Relaxed point defects in Pt7Au (Fm-3m)

Each is one defect in a periodic cell, named by the atoms that it adds and removes. Nearby atoms may have rearranged, and its site needn't be the most stable one. Unless it was free, the lattice is the bulk crystal's, which may come from another functional.

One interstitial C atom (Au8CPt56), relaxed in r2SCAN with the lattice free:
65
Lattice="0 -7.9376 -7.9376 7.9376 0 7.9376 -15.9009 15.8496 15.9009" pbc="T T T"
Pt 0.001 -5.945 -5.945
Pt -1.982 -3.973 -1.991
Pt 0.001 -1.998 -1.999
Pt 5.942 -5.945 -0.004
Au 0.001 -3.974 -0.004
Pt -2.017 -2.02 0.006
Pt 1.996 -1.998 -0.004
Pt -0.11 -0.113 0.107
Pt 1.988 -3.973 1.979
Pt -0.009 -2.02 2.014
Pt -5.962 -0.006 1.986
Pt -2.017 -0.012 2.014
Pt 1.996 -0.002 1.992
Pt -3.946 -0.015 3.943
Au 3.976 -3.965 3.959
Pt 1.988 -1.985 3.967
Au 0.001 -0.002 3.968
Pt -5.947 1.987 3.952
Pt -1.982 1.985 3.967
Pt 3.968 -1.985 5.947
Pt 1.986 -0.001 5.949
Pt 5.942 -0.002 5.939
Pt -3.955 1.987 5.944
Pt 0.002 1.983 5.949
Pt -5.947 3.98 5.944
Pt -1.989 -0.006 5.959
Pt -9.964 3.983 5.963
Pt -11.889 5.908 5.963
Pt -0.004 -0.007 7.939
Au 3.967 -0.002 7.934
Pt -1.989 1.972 7.937
Pt 1.986 1.983 7.932
Au -7.949 3.95 7.946
Pt -3.946 3.988 7.947
Pt -5.962 5.945 7.937
Pt -9.931 5.941 7.952
Pt -0.003 1.972 9.924
Pt 3.968 1.985 9.917
Pt -1.99 3.953 9.924
Pt -7.955 5.941 9.928
Pt -3.982 5.945 9.924
Pt -9.931 7.917 9.928
Pt -5.966 3.983 9.961
Pt -11.889 9.906 9.961
Au -3.983 3.951 11.918
Pt -0.012 3.988 11.881
Pt -5.966 5.908 11.886
Pt -1.99 5.945 11.917
Pt -11.925 7.908 11.922
Au -7.949 7.923 11.919
Pt -13.911 9.899 11.925
Pt -9.964 9.906 11.886
Pt -5.85 7.822 13.785
Pt -8.051 10.022 13.785
Pt -0.003 5.945 13.897
Pt -11.928 9.899 13.908
Pt -13.911 11.882 13.908
C -6.97 8.903 14.904
Au -3.984 7.923 15.884
Pt -11.925 11.885 15.899
Pt -5.85 10.022 15.985
Pt -9.938 11.884 17.873
Pt -11.926 13.872 17.873
Pt -7.964 11.885 19.86
Pt -9.938 13.872 19.86
